Relaxed surfaces of SrAg4Ge2 (Cmmm)

Miller indices refer to the conventional cell with roughly a = 4.5 Å, b = 14.5 Å, c = 4.5 Å. A slab's termination, or an adsorbate's site, needn't be the most stable one. Unless it was free, the lattice is the bulk crystal's, which may come from another functional.

A (041) slab (16 Ag, 8 Ge and 4 Sr atoms), relaxed in r2SCAN:
28
Lattice="4.4419 0 0 -2.2209 11.4537 0 0 0 25.2558" pbc="T T F"
Ag 0 2.797 7.899
Ag 0 0.004 8.112
Ge 0 5.379 8.088
Sr 2.221 7.859 8.424
Ge 0 10.27 8.676
Ag 2.221 1.501 9.138
Ag 2.221 4.482 9.076
Ag 0 6.329 10.52
Ag 0 3.446 10.627
Ge 0 8.943 10.791
Sr 2.221 11.44 11.27
Ge 2.221 2.463 11.637
Ag 2.221 5.114 11.931
Ag 2.221 8.038 11.886
Ag 0 9.792 13.325
Ag 0 6.868 13.37
Ge 2.221 0.99 13.618
Sr 0 3.466 13.986
Ge 2.221 5.963 14.465
Ag 0 0.007 14.629
Ag 2.221 8.577 14.736
Ag 2.221 1.951 16.118
Ag 0 10.424 16.18
Ge 2.221 4.637 16.58
Sr 0 7.047 16.831
Ag 0 3.449 17.144
Ge 2.221 9.527 17.168
Ag 0 0.655 17.357

A (131) slab (16 Ag, 8 Ge and 4 Sr atoms), relaxed in r2SCAN:
28
Lattice="6.2851 0 0 -1.5763 8.6207 0 0 0 24.6532" pbc="T T F"
Ge 3.139 2.299 7.565
Sr 0.014 3.32 8.283
Ag 1.734 0.216 8.388
Ag 4.586 0.264 8.425
Ag 1.524 6.409 8.653
Ag 4.837 6.439 8.697
Ge 3.176 4.373 8.804
Ge 0.021 0.659 10.321
Sr 3.137 1.715 11.034
Ag 0.032 7.214 10.96
Ag 3.165 7.244 10.981
Ag 1.661 4.771 11.124
Ag 4.64 4.783 11.121
Ge -0.005 2.79 11.586
Ge 1.568 7.549 13.067
Ag -0.098 5.568 13.53
Ag 3.208 5.556 13.532
Sr 0.002 0.003 13.619
Ag 1.531 3.125 13.693
Ag 4.683 3.095 13.673
Ge 3.118 1.059 14.332
Ge 4.672 5.967 15.849
Ag 0.039 3.93 16
Ag 3.011 3.9 15.956
Ag 4.838 1.454 16.228
Ag 1.406 1.503 16.265
Sr 1.549 7.019 16.37
Ge 4.709 8.04 17.088

A (151) slab (40 Ag, 20 Ge and 10 Sr atoms), relaxed in r2SCAN:
70
Lattice="10.7825 0 0 -1.822 12.4375 0 0 0 26.0304" pbc="T T F"
Sr 0.199 0.02 7.901
Ge 0.715 3.111 8.749
Ge 6.807 5.765 8.737
Ge -0.261 9.584 8.681
Ag 1.516 11.425 8.713
Ge 6.031 12.011 8.656
Ag 2.946 1.843 8.756
Ag 2.229 5.218 8.751
Ag 1.879 8.121 8.787
Ag 5.541 0.694 9.006
Ag 4.853 4.05 9.049
Ag 4.082 10.245 9.033
Ag 4.471 6.896 9.068
Sr 8.11 2.821 9.66
Sr 7.194 8.992 9.664
Ge 8.362 6.003 10.61
Ag -0.503 7.802 10.606
Ag -0.077 4.779 10.668
Ge 7.445 12.24 10.703
Ag -1.029 10.931 10.835
Ag 0.342 1.65 10.895
Ge 4.9 2.307 10.989
Ge 4.007 8.556 11.023
Ag 2.494 3.53 11.115
Ag 1.592 9.759 11.126
Ag 2.985 0.411 11.154
Ag 2.129 6.66 11.183
Sr 4.367 11.764 11.942
Sr 5.289 5.547 11.989
Ag 8.025 7.54 12.717
Ge 6.605 2.559 12.761
Ag 8.486 4.402 12.751
Ge 5.729 8.789 12.774
Ag 7.54 10.702 12.835
Ag 8.91 1.3 12.872
Ag -0.158 6.334 13.159
Ag -0.609 9.37 13.195
Ag 0.728 0.095 13.313
Ag 0.266 3.232 13.279
Ge 2.147 5.075 13.269
Ge 1.201 11.282 13.256
Sr 3.464 2.087 14.041
Sr 2.564 8.308 14.089
Ag 6.623 0.974 14.847
Ag 6.258 4.104 14.915
Ag 5.767 7.224 14.877
Ag 5.339 10.312 14.905
Ge 3.853 5.327 15.041
Ge 2.923 11.515 15.007
Ag 8.411 5.984 15.136
Ag 7.96 9.141 15.196
Ge -0.515 7.832 15.327
Ge 0.391 1.631 15.42
Ag 8.829 2.855 15.363
Ag 7.433 12.269 15.424
Sr 0.642 4.813 16.37
Sr -0.264 11.079 16.366
Ag 4.282 0.738 16.963
Ag 3.899 3.584 16.981
Ag 3.211 6.94 17.024
Ag 2.849 9.827 16.998
Ag 5.051 11.95 17.243
Ge 1.946 1.87 17.293
Ag 6.523 2.416 17.279
Ge 8.037 4.523 17.282
Ag 5.806 5.791 17.275
Ag 5.414 8.647 17.317
Ge 7.192 10.488 17.349
Ge 0.9 8.06 17.374
Sr 8.553 7.615 18.13

A (150) slab (20 Ag, 10 Ge and 5 Sr atoms), relaxed in r2SCAN:
35
Lattice="4.4466 0 0 0 13.2442 0 0 0 27.1489" pbc="T T F"
Ag 0 7.736 8.163
Ge 2.223 8.896 8.636
Ge 2.223 0.63 8.731
Ag 2.223 3.249 8.78
Sr 0 11.333 8.757
Ag 2.223 6.187 9.03
Ag 0 1.523 9.669
Ag 0 4.507 9.969
Ge 2.223 9.947 10.915
Ag 2.223 12.569 11.012
Ge 2.223 4.821 11.34
Sr 0 7.533 11.297
Ag 2.223 2.156 11.4
Ag 0 10.789 12.169
Ag 0 0.454 12.471
Ge 2.223 6.309 13.358
Ag 2.223 8.94 13.376
Sr 0 3.724 13.574
Ge 2.223 1.14 13.79
Ag 2.223 11.753 13.773
Ag 0 6.995 14.677
Ag 0 9.904 14.98
Ag 2.223 5.293 15.749
Ge 2.223 2.628 15.809
Sr 0 13.16 15.852
Ag 2.223 8.124 16.137
Ge 2.223 10.745 16.234
Ag 0 2.941 17.179
Ag 0 5.926 17.48
Ag 2.223 1.261 18.119
Ag 2.223 4.199 18.369
Ge 2.223 6.819 18.418
Sr 0 9.36 18.392
Ge 2.223 11.796 18.513
Ag 0 12.957 18.986
